Relaxed crystal structures

EuNiSb (P63/mmc), relaxed in r2SCAN:
{"group": "P6_3/mmc", "cell": {"a": 4.318, "c": 8.789}, "sites": [["Eu", "2a", 0, 0, 0], ["Ni", "2c", "1/3", "2/3", 0.25], ["Sb", "2d", "1/3", "2/3", 0.75]]}

Ni7AlSb2 (C2/m), relaxed in r2SCAN:
{"group": "C2/m", "cell": {"a": 8.144, "b": 3.625, "c": 8.477, "beta": 90.75}, "sites": [["Al", "2a", 0, 0, 0], ["Ni", "4i", 0.2998, 0, 0.0909], ["Ni", "4i", 0.5938, 0, 0.1923], ["Sb", "4i", 0.8871, 0, 0.3069], ["Ni", "4i", 0.1937, 0, 0.3978], ["Ni", "2d", 0.5, 0, 0.5]]}

Ni4Sb (C2/m), relaxed in r2SCAN:
{"group": "C2/m", "cell": {"a": 8.03, "b": 3.685, "c": 8.198, "beta": 89.31}, "sites": [["Ni", "2a", 0, 0, 0], ["Ni", "4i", 0.2967, 0, 0.0902], ["Ni", "4i", 0.5983, 0, 0.1904], ["Sb", "4i", 0.895, 0, 0.296], ["Ni", "4i", 0.1974, 0, 0.3983], ["Ni", "2d", 0.5, 0, 0.5]]}

Ni7CuSb2 (C2/m), relaxed in r2SCAN:
{"group": "C2/m", "cell": {"a": 8.121, "b": 3.662, "c": 8.24, "beta": 90.42}, "sites": [["Cu", "2a", 0, 0, 0], ["Ni", "4i", 0.2966, 0, 0.0909], ["Ni", "4i", 0.5956, 0, 0.1919], ["Sb", "4i", 0.8915, 0, 0.2991], ["Ni", "4i", 0.1958, 0, 0.3975], ["Ni", "2d", 0.5, 0, 0.5]]}

Ni7Sb2 (C2/m), relaxed in r2SCAN:
{"group": "C2/m", "cell": {"a": 8.021, "b": 3.73, "c": 7.719, "beta": 106.39}, "sites": [["Ni", "2a", 0, 0, 0], ["Ni", "4i", 0.3349, 0, 0.1091], ["Sb", "4i", 0.6717, 0, 0.2278], ["Ni", "4i", 0.0022, 0, 0.3394], ["Ni", "4i", 0.3413, 0, 0.4477]]}

Ni4Sb (C2/c), relaxed in r2SCAN:
{"group": "C2/c", "cell": {"a": 4.401, "b": 13.135, "c": 4.406, "beta": 107.73}, "sites": [["Sb", "4e", 0, 0.3516, 0.25], ["Ni", "4e", 0, 0.5498, 0.25], ["Ni", "4e", 0, 0.7508, 0.25], ["Ni", "4e", 0, 0.9545, 0.25], ["Ni", "4e", 0, 0.1438, 0.25]]}

Mn3Ni4Sb3 (Imm2), relaxed in r2SCAN:
{"group": "Imm2", "cell": {"a": 4.179, "b": 12.511, "c": 6.015}, "sites": [["Sb", "2a", 0, 0, 0], ["Sb", "4d", 0, 0.3299, -0.0168], ["Mn", "2a", 0, 0, 0.477], ["Mn", "4d", 0, 0.3296, 0.4941], ["Ni", "2b", 0, 0.5, 0.7433], ["Ni", "4d", 0, 0.1613, 0.736], ["Ni", "2b", 0, 0.5, 0.2425]]}

Mn3Ni4Sb3 (I-4m2), relaxed in r2SCAN:
{"group": "I-4m2", "cell": {"a": 4.205, "c": 17.826}, "sites": [["Sb", "2a", 0, 0, 0], ["Sb", "4e", 0, 0, 0.3362], ["Mn", "2b", 0, 0, 0.5], ["Mn", "4e", 0, 0, 0.1631], ["Ni", "2c", 0, 0.5, 0.25], ["Ni", "4f", 0, 0.5, 0.5825], ["Ni", "2d", 0, 0.5, 0.75]]}

Mn3Ni4Sb3 (P3m1), relaxed in r2SCAN:
{"group": "P3m1", "cell": {"a": 4.208, "c": 10.29}, "sites": [["Sb", "1a", 0, 0, 0.003], ["Ni", "1a", 0, 0, 0.2497], ["Mn", "1a", 0, 0, 0.4916], ["Ni", "1a", 0, 0, 0.7447], ["Sb", "1c", "2/3", "1/3", 0.3312], ["Ni", "1c", "2/3", "1/3", 0.5826], ["Mn", "1c", "2/3", "1/3", 0.8403], ["Sb", "1b", "1/3", "2/3", 0.66], ["Ni", "1b", "1/3", "2/3", 0.9144], ["Mn", "1b", "1/3", "2/3", 0.1664]]}
